Relaxed surfaces of Sr2PrSbO6 (P21/c)

Miller indices refer to the conventional cell with roughly a = 5.9 Å, b = 6.0 Å, c = 10.2 Å, beta = 124.7°. A slab's termination, or an adsorbate's site, needn't be the most stable one. Unless it was free, the lattice is the bulk crystal's, which may come from another functional.

A (10-1) slab with CO added as an adsorbate (1 C, 25 O, 4 Pr, 4 Sb and 8 Sr atoms), relaxed in r2SCAN with the first 12 atoms held:
42
Lattice="6.0295 0 0 0 8.4158 0 0 0 27.1038" pbc="T T F"
O 2.304 8.298 6.851
O 1.825 4.193 7.26
O 5.73 2.321 7.382
Pr 0.284 0.012 7.67
Sr 3.16 2.012 7.703
Sr 3.19 6.233 7.758
O 5.798 6.067 7.923
Sb 0.103 4.114 8.082
O 4.293 4.03 8.841
O 4.305 0.312 9.285
O 1.402 0.514 9.614
O 0.792 3.937 9.877
O 2.709 6.502 10.184
Sb 2.99 8.409 10.747
Sr 5.779 1.898 10.838
Pr 2.974 4.223 10.782
Sr 0.155 6.3 10.923
O 3.194 1.92 11.306
O 4.536 7.913 11.946
O 1.686 8.048 12.249
O 4.695 4.61 12.358
O 1.519 4.767 12.657
O 0.19 2.354 13.318
Sr 3.164 6.383 13.708
Pr 5.993 0.055 13.805
Sr 2.788 2.418 13.765
Sb 6.004 4.281 13.863
O 5.728 6.195 14.396
O 3.8 0.361 14.699
O 4.444 3.765 15.022
O 1.297 3.995 15.331
O 1.266 0.208 15.769
Sb 3.119 0.159 16.492
O 2.826 6.614 16.609
Sr 0.181 6.448 16.818
Sr 0.129 2.255 16.86
Pr 3.261 4.267 16.98
O 2.706 1.949 17.18
O 4.84 0.081 17.315
O 5.301 4.386 17.815
C 1.187 4.469 19.158
O 0.803 4.372 20.221

A (10-1) slab (24 O, 4 Pr, 4 Sb and 8 Sr atoms), relaxed in r2SCAN with the first 12 atoms held:
40
Lattice="6.0295 0 0 0 8.4158 0 0 0 27.1038" pbc="T T F"
O 2.304 8.298 6.851
O 1.825 4.193 7.26
O 5.73 2.321 7.382
Pr 0.284 0.012 7.67
Sr 3.16 2.012 7.703
Sr 3.19 6.233 7.758
O 5.798 6.067 7.923
Sb 0.103 4.114 8.082
O 4.293 4.03 8.841
O 4.305 0.312 9.285
O 1.402 0.514 9.614
O 0.792 3.937 9.877
O 2.708 6.504 10.188
Sb 2.988 8.411 10.747
Sr 5.776 1.899 10.835
Pr 2.975 4.223 10.784
Sr 0.153 6.302 10.921
O 3.192 1.922 11.302
O 4.532 7.916 11.952
O 4.703 4.624 12.346
O 1.689 8.057 12.256
O 1.518 4.771 12.652
O 0.174 2.349 13.299
Sr 3.164 6.384 13.691
Pr 5.987 0.051 13.816
Sr 2.764 2.378 13.756
Sb 6.003 4.277 13.855
O 5.723 6.186 14.412
O 3.804 0.345 14.729
O 4.415 3.759 14.988
O 1.293 3.962 15.312
O 1.275 0.222 15.765
Sb 3.116 0.163 16.524
O 2.798 6.623 16.692
Sr 0.172 6.461 16.848
Sr 0.147 2.259 16.901
Pr 3.3 4.257 16.935
O 2.695 1.95 17.228
O 4.838 0.095 17.345
O 5.322 4.388 17.748

A (10-1) slab with H added as an adsorbate (1 H, 24 O, 4 Pr, 4 Sb and 8 Sr atoms, net moment 1 μB), relaxed in r2SCAN with the first 12 atoms held:
41
Lattice="6.0295 0 0 0 8.4158 0 0 0 27.1038" pbc="T T F"
O 2.304 8.298 6.851
O 1.825 4.193 7.26
O 5.73 2.321 7.382
Pr 0.284 0.012 7.67
Sr 3.16 2.012 7.703
Sr 3.19 6.233 7.758
O 5.798 6.067 7.923
Sb 0.103 4.114 8.082
O 4.293 4.03 8.841
O 4.305 0.312 9.285
O 1.402 0.514 9.614
O 0.792 3.937 9.877
O 2.701 6.504 10.174
Sb 2.983 8.405 10.747
Sr 5.763 1.92 10.808
Pr 2.975 4.21 10.797
Sr 0.158 6.303 10.901
O 3.198 1.91 11.335
O 4.51 7.915 11.964
O 4.742 4.628 12.287
O 1.723 8.054 12.278
O 1.539 4.786 12.624
O 0.2 2.35 13.263
Pr 5.958 0.05 13.756
Sb 6.021 4.274 13.789
Sr 3.147 6.333 13.761
Sr 2.77 2.242 13.85
O 5.745 6.186 14.336
O 4.434 3.77 14.932
O 4.099 0.486 15.162
O 1.301 3.997 15.272
O 1.351 0.285 15.578
O 2.901 6.518 16.406
Sb 2.999 0.133 16.724
Sr 0.134 2.275 16.721
Sr 0.263 6.353 16.694
Pr 3.35 4.254 16.907
O 2.691 2.051 17.24
O 5.033 0.027 17.718
O 5.393 4.383 17.703
H 4.836 0.001 18.663

A (10-1) slab with H added as an adsorbate (1 H, 24 O, 4 Pr, 4 Sb and 8 Sr atoms, net moment 1 μB), relaxed in r2SCAN with the first 12 atoms held:
41
Lattice="6.0295 0 0 0 8.4158 0 0 0 27.1038" pbc="T T F"
O 2.304 8.298 6.851
O 1.825 4.193 7.26
O 5.73 2.321 7.382
Pr 0.284 0.012 7.67
Sr 3.16 2.012 7.703
Sr 3.19 6.233 7.758
O 5.798 6.067 7.923
Sb 0.103 4.114 8.082
O 4.293 4.03 8.841
O 4.305 0.312 9.285
O 1.402 0.514 9.614
O 0.792 3.937 9.877
O 2.693 6.495 10.169
Sb 2.985 8.399 10.736
Sr 5.78 1.916 10.837
Pr 2.978 4.216 10.806
Sr 0.157 6.284 10.916
O 3.208 1.903 11.323
O 4.506 7.888 11.948
O 1.703 8.061 12.25
O 4.723 4.514 12.344
O 1.54 4.785 12.645
O 0.264 2.335 13.339
Pr 5.959 0.026 13.758
Sr 2.83 2.236 13.806
Sb 0.013 4.266 13.824
Sr 3.115 6.455 13.803
O 5.708 6.156 14.319
O 3.966 0.406 14.993
O 4.551 3.673 15.072
O 1.332 4.038 15.314
O 1.294 0.031 15.623
O 3.274 6.448 16.401
Sr 0.096 2.057 16.69
Sr 5.97 6.573 16.744
Sb 3.092 0.071 16.765
Pr 3.18 4.186 16.775
O 2.591 2.01 17.104
O 4.885 0.145 17.587
O 5.425 4.288 17.926
H 5.428 4.247 18.887
